Relaxed surfaces of NaPrTe2 (R-3m)

Miller indices refer to the conventional cell with roughly a = 4.5 Å, c = 22.4 Å. A slab's termination, or an adsorbate's site, needn't be the most stable one. Unless it was free, the lattice is the bulk crystal's, which may come from another functional.

A (10-14) slab (3 Na, 3 Pr and 6 Te atoms), relaxed in r2SCAN:
12
Lattice="4.5746 0 0 0 9.1911 0 0 0 22.1108" pbc="T T F"
Te 0 4.726 7.675
Na 2.287 2.412 7.794
Te 0 9.12 7.839
Pr 2.287 6.841 8.034
Te 2.287 2.297 10.995
Pr 0 0.042 11.055
Na 0 4.637 11.055
Te 2.287 6.977 11.116
Pr 2.287 2.434 14.077
Te 0 0.155 14.272
Na 2.287 6.862 14.316
Te 0 4.548 14.436

A (10-14) slab with O added as an adsorbate (6 Na, 1 O, 6 Pr and 12 Te atoms), relaxed in r2SCAN with the first 16 atoms held:
25
Lattice="9.1492 0 0 0 9.1911 0 0 0 22.1108" pbc="T T F"
Te 0 4.726 6.425
Te 4.575 4.726 6.425
Na 2.287 2.412 6.544
Na 6.862 2.412 6.544
Te 0 9.12 6.589
Te 4.575 9.12 6.589
Pr 2.287 6.841 6.784
Pr 6.862 6.841 6.784
Te 2.287 2.297 9.745
Te 6.862 2.297 9.745
Pr 0 0.042 9.805
Pr 4.575 0.042 9.805
Na 0 4.637 9.805
Na 4.575 4.637 9.805
Te 2.287 6.977 9.866
Te 6.862 6.977 9.866
Pr 2.134 2.427 12.863
Pr 7.021 2.431 12.864
Te 4.577 0.259 13.041
Te 0.003 5.045 12.989
Te 0.002 9.04 12.96
Na 2.62 6.966 13.078
Na 6.533 6.963 13.079
Te 4.575 4.437 13.244
O 0.002 3.065 13.584

A (10-14) slab with O added as an adsorbate (6 Na, 1 O, 6 Pr and 12 Te atoms), relaxed in r2SCAN with the first 16 atoms held:
25
Lattice="9.1492 0 0 0 9.1911 0 0 0 22.1108" pbc="T T F"
Te 0 4.726 6.425
Te 4.575 4.726 6.425
Na 2.287 2.412 6.544
Na 6.862 2.412 6.544
Te 0 9.12 6.589
Te 4.575 9.12 6.589
Pr 2.287 6.841 6.784
Pr 6.862 6.841 6.784
Te 2.287 2.297 9.745
Te 6.862 2.297 9.745
Pr 0 0.042 9.805
Pr 4.575 0.042 9.805
Na 0 4.637 9.805
Na 4.575 4.637 9.805
Te 2.287 6.977 9.866
Te 6.862 6.977 9.866
Pr 6.837 2.155 12.827
Pr 2.346 2.647 12.858
Te 0.169 0.223 13.04
Te 4.489 0.12 13.055
Te 4.973 4.573 13.093
Na 2.481 6.656 13.134
Na 6.833 7.215 13.081
Te 8.645 4.7 13.258
O 1.523 4.615 13.439

A (10-14) slab with O added as an adsorbate (6 Na, 1 O, 6 Pr and 12 Te atoms), relaxed in r2SCAN with the first 16 atoms held:
25
Lattice="9.1492 0 0 0 9.1911 0 0 0 22.1108" pbc="T T F"
Te 0 4.726 6.425
Te 4.575 4.726 6.425
Na 2.287 2.412 6.544
Na 6.862 2.412 6.544
Te 0 9.12 6.589
Te 4.575 9.12 6.589
Pr 2.287 6.841 6.784
Pr 6.862 6.841 6.784
Te 2.287 2.297 9.745
Te 6.862 2.297 9.745
Pr 0 0.042 9.805
Pr 4.575 0.042 9.805
Na 0 4.637 9.805
Na 4.575 4.637 9.805
Te 2.287 6.977 9.866
Te 6.862 6.977 9.866
O 0.001 0.911 12.073
Pr 2.113 2.148 12.826
Pr 7.035 2.15 12.825
Te 4.575 9.159 12.992
Te 4.576 4.179 13.135
Na 2.486 6.509 13.056
Na 6.664 6.511 13.056
Te 0 4.434 13.265
Te 0 9.054 13.84

A (10-14) slab with O2H added as an adsorbate (1 H, 6 Na, 2 O, 6 Pr and 12 Te atoms, net moment 0.4 μB), relaxed in r2SCAN with the first 16 atoms held:
27
Lattice="9.1492 0 0 0 9.1911 0 0 0 22.1108" pbc="T T F"
Te 0 4.726 6.425
Te 4.575 4.726 6.425
Na 2.287 2.412 6.544
Na 6.862 2.412 6.544
Te 0 9.12 6.589
Te 4.575 9.12 6.589
Pr 2.287 6.841 6.784
Pr 6.862 6.841 6.784
Te 2.287 2.297 9.745
Te 6.862 2.297 9.745
Pr 0 0.042 9.805
Pr 4.575 0.042 9.805
Na 0 4.637 9.805
Na 4.575 4.637 9.805
Te 2.287 6.977 9.866
Te 6.862 6.977 9.866
Pr 6.876 2.423 12.844
Te 4.657 0.098 13.004
Te 9.047 0.062 12.964
Te 4.631 4.581 13.037
Te 9.133 4.588 13.07
Na 2.301 6.874 13.071
Na 6.861 6.855 13.087
Pr 2.277 2.33 13.233
O 1.628 1.69 15.271
O 2.561 2.777 15.622
H 1.957 3.448 15.973

A (10-14) slab with O2H added as an adsorbate (1 H, 6 Na, 2 O, 6 Pr and 12 Te atoms, net moment 0.3 μB), relaxed in r2SCAN with the first 16 atoms held:
27
Lattice="9.1492 0 0 0 9.1911 0 0 0 22.1108" pbc="T T F"
Te 0 4.726 6.425
Te 4.575 4.726 6.425
Na 2.287 2.412 6.544
Na 6.862 2.412 6.544
Te 0 9.12 6.589
Te 4.575 9.12 6.589
Pr 2.287 6.841 6.784
Pr 6.862 6.841 6.784
Te 2.287 2.297 9.745
Te 6.862 2.297 9.745
Pr 0 0.042 9.805
Pr 4.575 0.042 9.805
Na 0 4.637 9.805
Na 4.575 4.637 9.805
Te 2.287 6.977 9.866
Te 6.862 6.977 9.866
Te 9.073 4.861 12.747
Te 9.073 8.954 12.856
Pr 7.185 2.386 13.042
Na 2.432 6.807 13.03
Na 6.622 6.83 13.04
Te 4.585 0.226 13.051
Pr 2.023 2.297 13.136
Te 4.599 4.307 13.241
O 0.167 2.124 14.538
H 0.551 3.985 14.941
O 0.948 3.145 15.282

A (10-14) slab (6 Na, 6 Pr and 12 Te atoms), relaxed in r2SCAN with the first 16 atoms held:
24
Lattice="9.1492 0 0 0 9.1911 0 0 0 22.1108" pbc="T T F"
Te 0 4.726 6.425
Te 4.575 4.726 6.425
Na 2.287 2.412 6.544
Na 6.862 2.412 6.544
Te 0 9.12 6.589
Te 4.575 9.12 6.589
Pr 2.287 6.841 6.784
Pr 6.862 6.841 6.784
Te 2.287 2.297 9.745
Te 6.862 2.297 9.745
Pr 0 0.042 9.805
Pr 4.575 0.042 9.805
Na 0 4.637 9.805
Na 4.575 4.637 9.805
Te 2.287 6.977 9.866
Te 6.862 6.977 9.866
Pr 2.287 2.433 12.822
Pr 6.863 2.442 12.82
Te 4.58 0.159 13.02
Te 9.146 0.157 13.019
Na 2.289 6.88 13.063
Na 6.862 6.864 13.062
Te 0.004 4.552 13.17
Te 4.572 4.552 13.165
